Relaxed structures from a DFT study of Mg on Pd's site at the 1/2⟨110⟩ edge dislocation in Pd (Fm-3m)

They can include metastable forms and reference structures, such as a clean host or a free molecule. Learned potentials proposed many of the starting structures, and made any amorphous part.

The defect in the dipole's cell (MgPd743), relaxed in PBEsol with the first 506 atoms held:
744
Lattice="42.7653 0 0 0.0709 26.8455 2.3746 0 0 9.4982" pbc="T T T"
Pd 19.952 1.072 0.744
Pd 17.099 1.223 0.717
Pd 42.672 1.163 0.729
Pd 2.759 1.301 0.702
Pd 5.615 1.403 0.681
Pd 8.49 1.445 0.675
Pd 11.375 1.429 0.677
Pd 14.242 1.353 0.69
Pd 28.56 7.422 0.691
Pd 31.296 7.415 0.692
Pd 34.032 7.45 0.688
Pd 25.825 7.469 0.686
Pd 36.768 7.527 0.678
Pd 23.094 7.56 0.677
Pd 17.703 7.836 0.699
Pd 2.09 7.926 0.721
Pd 39.826 1.018 0.753
Pd 15.075 7.994 0.783
Pd 4.701 8.055 0.832
Pd 12.482 8.064 0.921
Pd 9.889 8.043 1.013
Pd 7.291 8.064 0.969
Pd 1.243 3.424 1.444
Pd 15.761 3.484 1.424
Pd 4.111 3.552 1.403
Pd 7.01 3.616 1.367
Pd 9.948 3.619 1.358
Pd 12.875 3.589 1.381
Pd 38.33 3.146 1.502
Pd 21.464 3.19 1.493
Pd 18.623 3.336 1.463
Pd 41.16 3.28 1.475
Pd 27.237 9.691 1.487
Pd 29.941 9.666 1.484
Pd 32.646 9.678 1.485
Pd 35.349 9.732 1.488
Pd 24.538 9.759 1.493
Pd 38.043 9.832 1.492
Pd 21.853 9.876 1.502
Pd 19.187 10.027 1.525
Pd 40.721 9.968 1.505
Pd 0.616 10.122 1.538
Pd 16.535 10.191 1.566
Pd 3.267 10.27 1.586
Pd 5.924 10.349 1.65
Pd 13.882 10.313 1.624
Pd 40.577 16.795 1.613
Pd 0.483 16.94 1.633
Pd 19.348 16.853 1.617
Pd 16.674 16.993 1.633
Pd 3.171 17.056 1.639
Pd 5.872 17.128 1.643
Pd 11.281 17.143 1.644
Pd 13.982 17.092 1.639
Pd 8.577 17.154 1.645
Pd 11.226 10.348 1.686
Pd 8.577 10.352 1.699
Pd 8.475 5.786 1.98
Pd 11.438 5.781 2
Pd 14.426 5.729 2.107
Pd 5.493 5.775 2.059
Pd 39.642 5.413 2.242
Pd 20.17 5.457 2.229
Pd 42.453 5.544 2.21
Pd 17.334 5.599 2.187
Pd 2.546 5.68 2.16
Pd 25.754 5.236 2.28
Pd 28.529 5.183 2.29
Pd 31.3 5.176 2.292
Pd 34.073 5.216 2.284
Pd 22.97 5.331 2.259
Pd 36.852 5.298 2.267
Pd 36.66 12.037 2.307
Pd 23.247 12.076 2.317
Pd 20.579 12.222 2.337
Pd 39.332 12.167 2.324
Pd 41.996 12.32 2.348
Pd 4.317 26.004 2.342
Pd 12.827 26.043 2.337
Pd 7.152 26.075 2.332
Pd 9.99 26.089 2.332
Pd 17.918 12.384 2.362
Pd 1.894 12.47 2.375
Pd 15.253 12.525 2.39
Pd 4.564 12.58 2.404
Pd 7.238 12.622 2.434
Pd 9.909 12.623 2.443
Pd 12.581 12.602 2.422
Pd 4.473 19.346 2.444
Pd 15.414 19.299 2.449
Pd 7.209 19.397 2.438
Pd 9.945 19.406 2.438
Pd 12.681 19.374 2.441
Pd 41.402 25.748 2.385
Pd 18.509 25.806 2.376
Pd 1.48 25.888 2.362
Pd 15.665 25.943 2.352
Pd 41.786 19.131 2.461
Pd 18.136 19.185 2.457
Pd 1.74 19.254 2.455
Pd 9.933 1.444 3.05
Pd 21.734 7.62 3.048
Pd 38.132 7.58 3.047
Pd 40.849 7.706 3.042
Pd 18.526 1.148 3.105
Pd 41.248 1.09 3.115
Pd 1.333 1.235 3.09
Pd 15.671 1.293 3.078
Pd 4.186 1.359 3.065
Pd 7.05 1.432 3.051
Pd 12.811 1.399 3.056
Pd 27.192 7.44 3.064
Pd 29.928 7.414 3.066
Pd 32.664 7.428 3.065
Pd 24.458 7.51 3.056
Pd 35.4 7.484 3.058
Pd 0.767 7.849 3.065
Pd 19.036 7.759 3.056
Pd 16.382 7.917 3.107
Pd 3.401 8 3.143
Pd 13.777 8.047 3.224
Pd 40.634 14.519 3.158
Pd 19.286 14.579 3.166
Pd 0.533 14.671 3.181
Pd 16.62 14.729 3.186
Pd 3.207 14.797 3.197
Pd 13.942 14.833 3.203
Pd 5.89 14.87 3.212
Pd 8.575 14.893 3.223
Pd 11.259 14.882 3.219
Pd 3.027 21.535 3.233
Pd 16.91 21.475 3.249
Pd 5.805 21.612 3.218
Pd 8.577 21.646 3.212
Pd 11.348 21.633 3.215
Pd 14.124 21.575 3.226
Pd 5.997 8.076 3.279
Pd 0.238 21.423 3.258
Pd 8.589 8.047 3.383
Pd 11.187 8.053 3.356
Pd 8.476 3.621 3.733
Pd 11.417 3.611 3.74
Pd 17.194 3.412 3.819
Pd 42.581 3.352 3.835
Pd 2.674 3.493 3.799
Pd 14.322 3.546 3.776
Pd 5.555 3.595 3.758
Pd 22.878 3.124 3.88
Pd 36.921 3.086 3.888
Pd 39.743 3.211 3.863
Pd 20.046 3.261 3.853
Pd 25.887 9.719 3.865
Pd 28.589 9.673 3.86
Pd 31.293 9.667 3.858
Pd 33.998 9.699 3.861
Pd 23.193 9.812 3.871
Pd 36.698 9.776 3.864
Pd 20.518 9.949 3.886
Pd 39.384 9.897 3.871
Pd 42.053 10.044 3.894
Pd 17.86 10.109 3.918
Pd 1.941 10.2 3.935
Pd 4.595 10.321 3.991
Pd 12.553 10.34 4.032
Pd 15.209 10.262 3.968
Pd 18.014 16.927 4.001
Pd 41.91 16.87 4
Pd 1.825 17.003 4.012
Pd 15.33 17.049 4.011
Pd 4.52 17.098 4.015
Pd 7.224 17.146 4.019
Pd 12.632 17.124 4.016
Pd 9.929 17.153 4.02
Pd 18.42 23.614 4.015
Pd 41.49 23.557 4.024
Pd 1.553 23.69 3.998
Pd 15.594 23.741 3.99
Pd 4.367 23.796 3.978
Pd 12.782 23.831 3.973
Pd 7.174 23.86 3.968
Pd 9.977 23.872 3.967
Pd 9.901 10.349 4.076
Pd 7.252 10.355 4.055
Pd 6.989 5.788 4.382
Pd 9.954 5.783 4.352
Pd 12.933 5.767 4.423
Pd 4.006 5.738 4.491
Pd 15.892 5.67 4.529
Pd 24.363 5.279 4.645
Pd 21.572 5.391 4.62
Pd 38.245 5.352 4.63
Pd 18.758 5.527 4.585
Pd 41.043 5.477 4.601
Pd 1.108 5.613 4.563
Pd 27.142 5.204 4.661
Pd 29.914 5.174 4.666
Pd 32.686 5.19 4.664
Pd 35.461 5.252 4.652
Pd 21.912 12.145 4.7
Pd 37.998 12.097 4.69
Pd 40.665 12.242 4.71
Pd 19.249 12.303 4.723
Pd 0.562 12.397 4.736
Pd 42.824 25.82 4.747
Pd 17.086 25.878 4.738
Pd 2.899 25.951 4.726
Pd 5.735 26.046 4.71
Pd 14.246 25.999 4.718
Pd 8.571 26.089 4.706
Pd 11.409 26.073 4.708
Pd 3.228 12.533 4.763
Pd 16.587 12.46 4.75
Pd 5.901 12.609 4.794
Pd 8.574 12.625 4.817
Pd 11.244 12.617 4.81
Pd 13.917 12.572 4.78
Pd 0.378 19.195 4.834
Pd 16.778 19.246 4.829
Pd 3.105 19.305 4.824
Pd 14.048 19.342 4.819
Pd 5.841 19.377 4.815
Pd 8.577 19.406 4.812
Pd 11.313 19.395 4.813
Pd 19.934 25.73 4.764
Pd 39.978 25.675 4.771
Pd 5.615 1.403 5.43
Pd 8.49 1.445 5.424
Pd 11.375 1.429 5.426
Pd 14.242 1.353 5.44
Pd 28.56 7.422 5.44
Pd 31.296 7.415 5.441
Pd 34.032 7.45 5.437
Pd 25.825 7.469 5.435
Pd 36.768 7.527 5.427
Pd 23.094 7.56 5.426
Pd 39.493 7.641 5.417
Pd 20.381 7.686 5.423
Pd 17.703 7.836 5.448
Pd 42.196 7.776 5.423
Pd 39.826 1.018 5.502
Pd 19.952 1.072 5.493
Pd 17.099 1.223 5.466
Pd 42.672 1.163 5.478
Pd 2.759 1.301 5.452
Pd 2.09 7.926 5.47
Pd 15.075 7.994 5.532
Pd 39.303 14.441 5.519
Pd 20.617 14.498 5.528
Pd 41.965 14.597 5.545
Pd 4.701 8.055 5.581
Pd 1.869 14.739 5.564
Pd 17.954 14.658 5.551
Pd 4.548 14.841 5.579
Pd 15.282 14.788 5.569
Pd 7.233 14.886 5.593
Pd 9.917 14.891 5.597
Pd 12.601 14.864 5.586
Pd 18.308 21.413 5.638
Pd 41.603 21.359 5.647
Pd 1.634 21.482 5.619
Pd 15.515 21.529 5.611
Pd 4.417 21.579 5.599
Pd 7.191 21.635 5.588
Pd 9.963 21.645 5.587
Pd 12.735 21.609 5.594
Pd 7.291 8.064 5.718
Pd 12.482 8.064 5.67
Pd 9.889 8.043 5.763
Pd 7.01 3.616 6.116
Pd 9.948 3.619 6.107
Pd 12.875 3.589 6.13
Pd 21.464 3.19 6.242
Pd 18.623 3.336 6.212
Pd 41.16 3.28 6.225
Pd 1.243 3.424 6.193
Pd 15.761 3.484 6.173
Pd 4.111 3.552 6.153
Pd 27.237 9.691 6.236
Pd 29.941 9.666 6.233
Pd 32.646 9.678 6.234
Pd 35.349 9.732 6.237
Pd 24.538 9.759 6.242
Pd 38.043 9.832 6.241
Pd 38.33 3.146 6.251
Pd 21.853 9.876 6.251
Pd 19.187 10.027 6.274
Pd 40.721 9.968 6.254
Pd 0.616 10.122 6.287
Pd 16.535 10.191 6.316
Pd 3.267 10.27 6.336
Pd 5.771 23.834 6.346
Pd 8.575 23.873 6.341
Pd 11.379 23.858 6.343
Pd 5.924 10.349 6.399
Pd 11.226 10.348 6.435
Pd 13.882 10.313 6.373
Pd 8.577 10.352 6.448
Pd 40.577 16.795 6.362
Pd 0.483 16.94 6.382
Pd 19.348 16.853 6.366
Pd 16.674 16.993 6.382
Pd 3.171 17.056 6.388
Pd 5.872 17.128 6.392
Pd 11.281 17.143 6.393
Pd 13.982 17.092 6.388
Pd 8.577 17.154 6.395
Pd 0.141 23.626 6.385
Pd 2.961 23.748 6.362
Pd 17.005 23.681 6.376
Pd 14.187 23.792 6.355
Pd 8.475 5.786 6.729
Pd 11.438 5.781 6.749
Pd 5.493 5.775 6.808
Pd 17.334 5.599 6.937
Pd 2.546 5.68 6.909
Pd 14.426 5.729 6.856
Pd 25.754 5.236 7.029
Pd 28.529 5.183 7.039
Pd 31.3 5.176 7.041
Pd 34.073 5.216 7.034
Pd 22.97 5.331 7.008
Pd 36.852 5.298 7.016
Pd 39.642 5.413 6.991
Pd 20.17 5.457 6.978
Pd 42.453 5.544 6.959
Pd 36.66 12.037 7.057
Pd 23.247 12.076 7.066
Pd 20.579 12.222 7.086
Pd 39.332 12.167 7.073
Pd 41.996 12.32 7.097
Pd 17.918 12.384 7.111
Pd 1.894 12.47 7.124
Pd 15.253 12.525 7.139
Pd 41.402 25.748 7.134
Pd 18.509 25.806 7.125
Pd 1.48 25.888 7.111
Pd 15.665 25.943 7.102
Pd 4.317 26.004 7.091
Pd 12.827 26.043 7.086
Pd 7.152 26.075 7.082
Pd 9.99 26.089 7.081
Pd 4.564 12.58 7.153
Pd 7.238 12.622 7.183
Pd 9.909 12.623 7.192
Pd 12.581 12.602 7.171
Pd 41.786 19.131 7.21
Pd 18.136 19.185 7.206
Pd 1.74 19.254 7.204
Pd 4.473 19.346 7.193
Pd 15.414 19.299 7.198
Pd 7.209 19.397 7.187
Pd 9.945 19.406 7.187
Pd 12.681 19.374 7.19
Pd 1.333 1.235 7.839
Pd 15.671 1.293 7.827
Pd 4.186 1.359 7.814
Pd 7.05 1.432 7.799
Pd 9.933 1.444 7.799
Pd 12.811 1.399 7.805
Pd 27.192 7.44 7.813
Pd 29.928 7.414 7.815
Pd 32.664 7.428 7.814
Pd 24.458 7.51 7.805
Pd 35.4 7.484 7.807
Pd 21.734 7.62 7.797
Pd 38.132 7.58 7.796
Pd 40.849 7.706 7.791
Pd 0.767 7.849 7.814
Pd 19.036 7.759 7.804
Pd 18.526 1.148 7.854
Pd 41.248 1.09 7.864
Pd 16.382 7.917 7.856
Pd 3.401 8 7.892
Pd 40.634 14.519 7.907
Pd 19.286 14.579 7.915
Pd 0.533 14.671 7.93
Pd 16.62 14.729 7.935
Pd 3.207 14.797 7.946
Pd 13.777 8.047 7.973
Pd 5.997 8.076 8.028
Pd 13.942 14.833 7.953
Pd 5.89 14.87 7.961
Pd 8.575 14.893 7.972
Pd 11.259 14.883 7.968
Pd 0.238 21.423 8.007
Pd 3.027 21.535 7.982
Pd 16.91 21.475 7.998
Pd 5.805 21.612 7.967
Pd 8.577 21.646 7.961
Pd 11.348 21.633 7.964
Pd 14.124 21.575 7.975
Pd 8.589 8.047 8.132
Pd 11.187 8.053 8.105
Pd 2.674 3.493 8.548
Pd 14.322 3.546 8.525
Pd 5.555 3.595 8.507
Pd 8.476 3.621 8.482
Pd 11.417 3.611 8.489
Pd 22.878 3.124 8.629
Pd 36.921 3.086 8.637
Pd 39.743 3.211 8.612
Pd 20.046 3.261 8.602
Pd 17.194 3.412 8.568
Pd 42.581 3.352 8.584
Pd 25.887 9.719 8.614
Pd 28.589 9.673 8.609
Pd 31.293 9.667 8.607
Pd 33.998 9.699 8.61
Pd 23.193 9.812 8.62
Pd 36.698 9.776 8.613
Pd 20.518 9.949 8.635
Pd 39.384 9.897 8.62
Pd 42.053 10.044 8.642
Pd 17.86 10.109 8.667
Pd 1.941 10.2 8.684
Pd 4.595 10.321 8.74
Pd 15.209 10.262 8.717
Pd 18.014 16.927 8.75
Pd 41.91 16.87 8.749
Pd 1.553 23.69 8.748
Pd 15.594 23.741 8.739
Pd 4.367 23.796 8.727
Pd 12.782 23.831 8.722
Pd 7.174 23.86 8.717
Pd 9.977 23.872 8.716
Pd 9.901 10.349 8.825
Pd 12.553 10.34 8.781
Pd 7.252 10.355 8.804
Pd 1.825 17.003 8.761
Pd 15.33 17.049 8.76
Pd 4.52 17.098 8.764
Pd 7.224 17.146 8.768
Pd 12.632 17.124 8.765
Pd 9.929 17.153 8.769
Pd 18.42 23.614 8.764
Pd 41.49 23.557 8.773
Pd 6.989 5.788 9.131
Pd 9.954 5.783 9.101
Pd 4.006 5.738 9.24
Pd 12.933 5.767 9.172
Pd 18.758 5.527 9.334
Pd 1.108 5.613 9.312
Pd 15.892 5.67 9.278
Pd 27.142 5.204 9.41
Pd 29.914 5.174 9.415
Pd 32.686 5.19 9.413
Pd 24.363 5.279 9.394
Pd 35.461 5.252 9.401
Pd 21.572 5.391 9.368
Pd 38.245 5.352 9.379
Pd 41.043 5.477 9.35
Pd 21.912 12.145 9.449
Pd 37.998 12.097 9.438
Pd 40.665 12.242 9.459
Pd 19.249 12.303 9.472
Pd 0.562 12.397 9.485
Pd 3.228 12.533 9.512
Pd 16.587 12.46 9.499
Pd 5.901 12.609 9.543
Pd 13.917 12.572 9.529
Pd 19.934 25.73 9.513
Pd 39.978 25.675 9.52
Pd 42.824 25.82 9.496
Pd 17.086 25.878 9.487
Pd 2.899 25.951 9.474
Pd 5.735 26.046 9.459
Pd 14.246 25.999 9.467
Pd 8.571 26.089 9.455
Pd 11.409 26.073 9.457
Pd 8.574 12.625 9.566
Pd 11.244 12.617 9.559
Pd 0.378 19.195 9.583
Pd 16.778 19.246 9.578
Pd 3.105 19.305 9.573
Pd 14.048 19.342 9.568
Pd 5.841 19.377 9.564
Pd 8.577 19.406 9.561
Pd 11.313 19.395 9.562
Pd 39.493 7.641 10.166
Pd 20.381 7.686 10.172
Pd 42.196 7.776 10.172
Pd 39.303 14.441 10.268
Pd 20.617 14.498 10.277
Pd 41.965 14.597 10.294
Pd 1.869 14.739 10.313
Pd 17.954 14.658 10.3
Pd 4.548 14.841 10.328
Pd 15.282 14.788 10.318
Pd 7.233 14.886 10.342
Pd 9.917 14.891 10.346
Pd 12.601 14.864 10.335
Pd 4.417 21.579 10.348
Pd 7.191 21.635 10.337
Pd 9.963 21.645 10.336
Pd 12.735 21.609 10.343
Pd 18.308 21.413 10.386
Pd 41.603 21.359 10.396
Pd 1.634 21.482 10.368
Pd 15.515 21.529 10.36
Pd 0.141 23.626 11.134
Pd 2.961 23.748 11.111
Pd 17.005 23.681 11.125
Pd 5.771 23.834 11.095
Pd 14.187 23.792 11.104
Pd 8.575 23.873 11.09
Pd 11.379 23.858 11.092
Pd 28.477 0.741 0.793
Pd 31.314 0.732 0.793
Pd 25.636 0.816 0.787
Pd 34.153 0.79 0.791
Pd 22.798 0.928 0.768
Pd 36.987 0.886 0.774
Pd 29.904 2.946 1.536
Pd 27.101 2.982 1.53
Pd 32.706 2.966 1.533
Pd 35.514 3.036 1.522
Pd 24.289 3.067 1.516
Pd 24.655 16.544 1.533
Pd 27.312 16.47 1.47
Pd 32.613 16.459 1.459
Pd 35.27 16.509 1.521
Pd 37.922 16.64 1.574
Pd 22.005 16.693 1.583
Pd 28.668 18.764 2.144
Pd 31.273 18.767 2.131
Pd 33.86 18.742 2.247
Pd 28.609 11.933 2.286
Pd 31.293 11.927 2.284
Pd 25.925 11.977 2.301
Pd 33.979 11.956 2.294
Pd 26.082 18.763 2.272
Pd 36.459 18.84 2.375
Pd 23.479 18.888 2.391
Pd 20.83 19.043 2.446
Pd 39.099 18.989 2.443
Pd 27.07 25.423 2.447
Pd 32.847 25.405 2.449
Pd 24.215 25.516 2.426
Pd 35.702 25.478 2.431
Pd 38.554 25.604 2.408
Pd 21.36 25.655 2.402
Pd 29.957 25.365 2.45
Pd 38.406 0.95 3.139
Pd 21.376 0.998 3.131
Pd 27.285 14.21 3.083
Pd 29.957 14.192 3.064
Pd 32.629 14.197 3.076
Pd 24.612 14.283 3.113
Pd 35.304 14.25 3.104
Pd 21.947 14.418 3.14
Pd 37.972 14.368 3.131
Pd 29.895 0.729 3.166
Pd 27.059 0.768 3.165
Pd 32.731 0.75 3.167
Pd 35.568 0.83 3.159
Pd 24.219 0.865 3.154
Pd 22.544 21.207 3.319
Pd 37.355 21.159 3.331
Pd 19.71 21.346 3.279
Pd 40.198 21.292 3.288
Pd 25.451 21.083 3.393
Pd 34.432 21.054 3.413
Pd 28.447 21.03 3.509
Pd 31.44 21.027 3.519
Pd 28.64 16.462 3.821
Pd 31.286 16.46 3.814
Pd 31.305 2.948 3.91
Pd 25.697 3.018 3.899
Pd 28.503 2.956 3.909
Pd 34.109 2.995 3.903
Pd 25.984 16.497 3.878
Pd 33.941 16.475 3.865
Pd 23.331 16.614 3.935
Pd 36.596 16.569 3.924
Pd 39.248 16.718 3.97
Pd 20.679 16.774 3.977
Pd 21.262 23.468 4.045
Pd 27.014 23.222 4.113
Pd 29.948 23.187 4.135
Pd 32.888 23.205 4.12
Pd 24.125 23.325 4.08
Pd 35.781 23.286 4.088
Pd 38.646 23.416 4.053
Pd 29.97 18.778 4.483
Pd 27.378 18.75 4.574
Pd 32.564 18.745 4.552
Pd 27.266 11.949 4.667
Pd 29.951 11.925 4.657
Pd 32.636 11.935 4.662
Pd 24.585 12.019 4.683
Pd 35.321 11.989 4.675
Pd 24.788 18.816 4.713
Pd 35.153 18.78 4.691
Pd 37.77 18.915 4.791
Pd 22.163 18.967 4.801
Pd 19.489 19.116 4.83
Pd 40.437 19.061 4.831
Pd 28.515 25.381 4.82
Pd 31.4 25.371 4.82
Pd 34.272 25.429 4.817
Pd 25.645 25.458 4.812
Pd 37.128 25.537 4.795
Pd 22.788 25.583 4.789
Pd 28.622 14.195 5.446
Pd 31.293 14.189 5.442
Pd 28.478 0.738 5.542
Pd 31.312 0.729 5.543
Pd 25.642 0.809 5.534
Pd 34.147 0.783 5.537
Pd 22.799 0.928 5.517
Pd 36.985 0.886 5.524
Pd 25.948 14.237 5.472
Pd 33.967 14.215 5.464
Pd 23.279 14.345 5.501
Pd 36.639 14.302 5.492
Pd 23.986 21.14 5.726
Pd 35.905 21.099 5.742
Pd 38.782 21.225 5.681
Pd 21.123 21.277 5.671
Pd 26.919 21.044 5.825
Pd 32.961 21.03 5.844
Pd 29.945 21.031 5.895
Pd 27.312 16.47 6.221
Pd 29.963 16.464 6.182
Pd 32.613 16.459 6.21
Pd 29.904 2.944 6.285
Pd 27.101 2.98 6.279
Pd 32.706 2.965 6.282
Pd 35.513 3.036 6.271
Pd 24.29 3.066 6.265
Pd 24.656 16.546 6.282
Pd 35.27 16.511 6.271
Pd 37.922 16.641 6.323
Pd 22.005 16.693 6.332
Pd 37.217 23.348 6.446
Pd 22.691 23.395 6.437
Pd 19.838 23.542 6.404
Pd 40.071 23.487 6.412
Pd 28.473 23.194 6.504
Pd 31.426 23.187 6.507
Pd 34.343 23.238 6.485
Pd 25.562 23.267 6.477
Pd 28.673 18.758 6.887
Pd 31.269 18.759 6.875
Pd 28.608 11.932 7.036
Pd 31.293 11.926 7.033
Pd 25.925 11.977 7.05
Pd 33.979 11.956 7.043
Pd 33.857 18.742 6.999
Pd 26.085 18.763 7.023
Pd 36.456 18.841 7.124
Pd 23.482 18.889 7.14
Pd 20.832 19.043 7.195
Pd 39.097 18.989 7.192
Pd 27.082 25.408 7.194
Pd 29.957 25.372 7.189
Pd 32.835 25.389 7.196
Pd 24.216 25.515 7.176
Pd 35.701 25.478 7.182
Pd 38.554 25.604 7.158
Pd 21.36 25.656 7.151
Pd 27.284 14.208 7.832
Pd 29.957 14.19 7.814
Pd 32.63 14.195 7.825
Pd 29.895 0.723 7.918
Pd 27.06 0.768 7.913
Pd 32.731 0.751 7.915
Pd 35.566 0.83 7.906
Pd 24.221 0.865 7.901
Pd 38.405 0.949 7.887
Pd 21.376 0.998 7.88
Pd 24.612 14.283 7.862
Pd 35.304 14.251 7.853
Pd 21.947 14.418 7.889
Pd 37.972 14.368 7.88
Pd 19.71 21.346 8.027
Pd 40.199 21.292 8.036
Pd 22.546 21.207 8.068
Pd 37.354 21.159 8.08
Pd 28.444 21.027 8.238
Pd 31.441 21.022 8.249
Pd 25.456 21.081 8.153
Pd 34.427 21.053 8.174
Pd 25.696 3.019 8.648
Pd 25.984 16.498 8.627
Pd 28.639 16.463 8.571
Pd 31.287 16.459 8.564
Pd 33.941 16.475 8.614
Pd 31.305 2.948 8.659
Pd 28.504 2.956 8.657
Pd 34.109 2.996 8.652
Pd 23.33 16.614 8.683
Pd 36.596 16.569 8.673
Pd 39.248 16.718 8.719
Pd 20.679 16.774 8.726
Pd 24.125 23.325 8.832
Pd 35.781 23.285 8.841
Pd 38.647 23.415 8.802
Pd 21.261 23.468 8.794
Pd 27.021 23.217 8.87
Pd 29.948 23.18 8.883
Pd 32.88 23.2 8.877
Pd 29.97 18.789 9.231
Pd 32.561 18.748 9.305
Pd 27.381 18.754 9.327
Pd 27.267 11.949 9.417
Pd 29.951 11.927 9.407
Pd 32.636 11.935 9.412
Pd 24.585 12.019 9.432
Pd 35.321 11.989 9.424
Pd 35.155 18.778 9.442
Pd 24.786 18.815 9.464
Pd 37.772 18.915 9.54
Pd 22.162 18.967 9.55
Pd 37.128 25.537 9.544
Pd 22.788 25.582 9.538
Pd 19.488 19.116 9.578
Pd 40.438 19.061 9.579
Pd 28.518 25.375 9.573
Pd 31.397 25.366 9.574
Pd 34.27 25.428 9.564
Pd 25.648 25.456 9.559
Pd 25.948 14.236 10.221
Pd 28.622 14.199 10.195
Pd 31.292 14.193 10.191
Pd 33.967 14.214 10.213
Pd 36.639 14.302 10.241
Pd 23.279 14.344 10.25
Pd 38.786 21.225 10.43
Pd 21.119 21.277 10.42
Pd 23.979 21.139 10.474
Pd 35.914 21.098 10.49
Pd 26.939 21.046 10.578
Mg 29.943 21.019 10.644
Pd 32.941 21.031 10.596
Pd 29.963 16.475 10.93
Pd 34.337 23.238 11.231
Pd 25.568 23.267 11.222
Pd 37.218 23.347 11.194
Pd 22.689 23.395 11.186
Pd 19.837 23.542 11.154
Pd 40.072 23.487 11.162
Pd 28.483 23.19 11.255
Pd 31.416 23.185 11.259
